Relaxed structures: HfZr3Au2

In HfZr3Au2, every Au atom was replaced by Cu, Zn or Pd. Each began in the structure of HfZr3Au2, and the atoms and the lattice relaxed within its symmetry.

HfZr3Au2 (P4mm), relaxed in vdW-DF-cx (VASP):
{"group": "P4mm", "cell": {"a": 3.264, "c": 11.495}, "sites": [["Au", "1a", 0, 0, 0.6608], ["Au", "1b", 0.5, 0.5, 0.1519], ["Hf", "1a", 0, 0, 0.0002], ["Zr", "1a", 0, 0, 0.3192], ["Zr", "1b", 0.5, 0.5, 0.5009], ["Zr", "1b", 0.5, 0.5, 0.8234]]}

HfZr3Au2 (P4mm), relaxed in BEEF-vdW (VASP):
{"group": "P4mm", "cell": {"a": 3.299, "c": 11.762}, "sites": [["Au", "1a", 0, 0, 0.6609], ["Au", "1b", 0.5, 0.5, 0.1525], ["Hf", "1a", 0, 0, 0.9988], ["Zr", "1a", 0, 0, 0.3204], ["Zr", "1b", 0.5, 0.5, 0.499], ["Zr", "1b", 0.5, 0.5, 0.8247]]}

HfZr3Au2 (P4mm), relaxed in r2SCAN+SOC (our DFT code):
{"group": "P4mm", "cell": {"a": 3.279, "c": 11.636}, "sites": [["Au", "1a", 0, 0, 0.6606], ["Au", "1b", 0.5, 0.5, 0.1501], ["Hf", "1a", 0, 0, 0.0012], ["Zr", "1a", 0, 0, 0.3189], ["Zr", "1b", 0.5, 0.5, 0.5019], ["Zr", "1b", 0.5, 0.5, 0.8238]]}

HfZr3Au2 (P4mm), relaxed in HSE06 (our DFT code):
{"group": "P4mm", "cell": {"a": 3.274, "c": 11.73}, "sites": [["Au", "1a", 0, 0, 0.6597], ["Au", "1b", 0.5, 0.5, 0.1533], ["Hf", "1a", 0, 0, 0.9995], ["Zr", "1a", 0, 0, 0.3204], ["Zr", "1b", 0.5, 0.5, 0.4999], ["Zr", "1b", 0.5, 0.5, 0.8236]]}

HfZr3Cu2 (P4mm), relaxed in PBEsol (our DFT code):
{"group": "P4mm", "cell": {"a": 3.171, "c": 11.063}, "sites": [["Cu", "1a", 0, 0, 0.6602], ["Cu", "1b", 0.5, 0.5, 0.1537], ["Hf", "1a", 0, 0, 0.0062], ["Zr", "1a", 0, 0, 0.313], ["Zr", "1b", 0.5, 0.5, 0.5065], ["Zr", "1b", 0.5, 0.5, 0.8168]]}

HfZr3Cu2 (P4mm), relaxed in BEEF-vdW (VASP):
{"group": "P4mm", "cell": {"a": 3.222, "c": 11.257}, "sites": [["Cu", "1a", 0, 0, 0.6604], ["Cu", "1b", 0.5, 0.5, 0.1538], ["Hf", "1a", 0, 0, 0.0051], ["Zr", "1a", 0, 0, 0.3139], ["Zr", "1b", 0.5, 0.5, 0.5049], ["Zr", "1b", 0.5, 0.5, 0.8182]]}

HfZr3Cu2 (P4mm), relaxed in r2SCAN+SOC (our DFT code):
{"group": "P4mm", "cell": {"a": 3.199, "c": 11.2}, "sites": [["Cu", "1a", 0, 0, 0.6604], ["Cu", "1b", 0.5, 0.5, 0.1516], ["Hf", "1a", 0, 0, 0.0067], ["Zr", "1a", 0, 0, 0.3129], ["Zr", "1b", 0.5, 0.5, 0.5067], ["Zr", "1b", 0.5, 0.5, 0.8181]]}

HfZr3Cu2 (P4mm), relaxed in HSE06 (our DFT code):
{"group": "P4mm", "cell": {"a": 3.205, "c": 11.319}, "sites": [["Cu", "1a", 0, 0, 0.6596], ["Cu", "1b", 0.5, 0.5, 0.1548], ["Hf", "1a", 0, 0, 0.0041], ["Zr", "1a", 0, 0, 0.3153], ["Zr", "1b", 0.5, 0.5, 0.5038], ["Zr", "1b", 0.5, 0.5, 0.8188]]}

HfZr3Zn2 (P4mm), relaxed in PBEsol (our DFT code):
{"group": "P4mm", "cell": {"a": 3.236, "c": 11.193}, "sites": [["Hf", "1a", 0, 0, 0.003], ["Zn", "1a", 0, 0, 0.6604], ["Zn", "1b", 0.5, 0.5, 0.1564], ["Zr", "1a", 0, 0, 0.3143], ["Zr", "1b", 0.5, 0.5, 0.5035], ["Zr", "1b", 0.5, 0.5, 0.8189]]}

HfZr3Zn2 (P4mm), relaxed in BEEF-vdW (VASP):
{"group": "P4mm", "cell": {"a": 3.286, "c": 11.387}, "sites": [["Hf", "1a", 0, 0, 0.0021], ["Zn", "1a", 0, 0, 0.6605], ["Zn", "1b", 0.5, 0.5, 0.1564], ["Zr", "1a", 0, 0, 0.3151], ["Zr", "1b", 0.5, 0.5, 0.5023], ["Zr", "1b", 0.5, 0.5, 0.82]]}

HfZr3Zn2 (P4mm), relaxed in r2SCAN+SOC (our DFT code):
{"group": "P4mm", "cell": {"a": 3.274, "c": 11.291}, "sites": [["Hf", "1a", 0, 0, 0.0034], ["Zn", "1a", 0, 0, 0.6608], ["Zn", "1b", 0.5, 0.5, 0.1553], ["Zr", "1a", 0, 0, 0.3139], ["Zr", "1b", 0.5, 0.5, 0.5034], ["Zr", "1b", 0.5, 0.5, 0.8196]]}

HfZr3Zn2 (P4mm), relaxed in HSE06 (our DFT code):
{"group": "P4mm", "cell": {"a": 3.283, "c": 11.362}, "sites": [["Hf", "1a", 0, 0, 0.0016], ["Zn", "1a", 0, 0, 0.66], ["Zn", "1b", 0.5, 0.5, 0.1574], ["Zr", "1a", 0, 0, 0.3158], ["Zr", "1b", 0.5, 0.5, 0.5014], ["Zr", "1b", 0.5, 0.5, 0.8202]]}

HfZr3Pd2 (P4mm), relaxed in vdW-DF-cx (VASP):
{"group": "P4mm", "cell": {"a": 3.3, "c": 10.65}, "sites": [["Hf", "1a", 0, 0, 0.0039], ["Pd", "1a", 0, 0, 0.6596], ["Pd", "1b", 0.5, 0.5, 0.1551], ["Zr", "1a", 0, 0, 0.3154], ["Zr", "1b", 0.5, 0.5, 0.5035], ["Zr", "1b", 0.5, 0.5, 0.819]]}

HfZr3Pd2 (P4mm), relaxed in BEEF-vdW (VASP):
{"group": "P4mm", "cell": {"a": 3.332, "c": 10.93}, "sites": [["Hf", "1a", 0, 0, 0.003], ["Pd", "1a", 0, 0, 0.6596], ["Pd", "1b", 0.5, 0.5, 0.1546], ["Zr", "1a", 0, 0, 0.3164], ["Zr", "1b", 0.5, 0.5, 0.5024], ["Zr", "1b", 0.5, 0.5, 0.8203]]}

HfZr3Pd2 (P4mm), relaxed in r2SCAN+SOC (our DFT code):
{"group": "P4mm", "cell": {"a": 3.316, "c": 10.812}, "sites": [["Hf", "1a", 0, 0, 0.0041], ["Pd", "1a", 0, 0, 0.6596], ["Pd", "1b", 0.5, 0.5, 0.1544], ["Zr", "1a", 0, 0, 0.3153], ["Zr", "1b", 0.5, 0.5, 0.5035], ["Zr", "1b", 0.5, 0.5, 0.8196]]}

HfZr3Zn2 (P4mm), held on the lattice of HfZr3Au2, relaxed in r2SCAN (our DFT code):
{"group": "P4mm", "cell": {"a": 3.281, "c": 11.673}, "sites": [["Hf", "1a", 0, 0, 0.0026], ["Zn", "1a", 0, 0, 0.6606], ["Zn", "1b", 0.5, 0.5, 0.1557], ["Zr", "1a", 0, 0, 0.3143], ["Zr", "1b", 0.5, 0.5, 0.5027], ["Zr", "1b", 0.5, 0.5, 0.8204]]}

HfZr3Zn2 (P4mm), held on the lattice of HfZr3Au2, relaxed in PBEsol (our DFT code):
{"group": "P4mm", "cell": {"a": 3.256, "c": 11.51}, "sites": [["Hf", "1a", 0, 0, 0.0023], ["Zn", "1a", 0, 0, 0.6605], ["Zn", "1b", 0.5, 0.5, 0.1562], ["Zr", "1a", 0, 0, 0.3145], ["Zr", "1b", 0.5, 0.5, 0.503], ["Zr", "1b", 0.5, 0.5, 0.8199]]}

HfZr3Zn2 (P4mm), held on the lattice of HfZr3Au2, relaxed in BEEF-vdW (VASP):
{"group": "P4mm", "cell": {"a": 3.299, "c": 11.763}, "sites": [["Hf", "1a", 0, 0, 0.0013], ["Zn", "1a", 0, 0, 0.6606], ["Zn", "1b", 0.5, 0.5, 0.1563], ["Zr", "1a", 0, 0, 0.3154], ["Zr", "1b", 0.5, 0.5, 0.5014], ["Zr", "1b", 0.5, 0.5, 0.8214]]}

HfZr3Zn2 (P4mm), held on the lattice of HfZr3Au2, relaxed in r2SCAN+SOC (our DFT code):
{"group": "P4mm", "cell": {"a": 3.279, "c": 11.635}, "sites": [["Hf", "1a", 0, 0, 0.0029], ["Zn", "1a", 0, 0, 0.6608], ["Zn", "1b", 0.5, 0.5, 0.1553], ["Zr", "1a", 0, 0, 0.3141], ["Zr", "1b", 0.5, 0.5, 0.5027], ["Zr", "1b", 0.5, 0.5, 0.8207]]}

HfZr3Zn2 (P4mm), held on the lattice of HfZr3Au2, relaxed in HSE06 (our DFT code):
{"group": "P4mm", "cell": {"a": 3.274, "c": 11.736}, "sites": [["Hf", "1a", 0, 0, 0.001], ["Zn", "1a", 0, 0, 0.66], ["Zn", "1b", 0.5, 0.5, 0.1574], ["Zr", "1a", 0, 0, 0.3161], ["Zr", "1b", 0.5, 0.5, 0.5005], ["Zr", "1b", 0.5, 0.5, 0.8213]]}
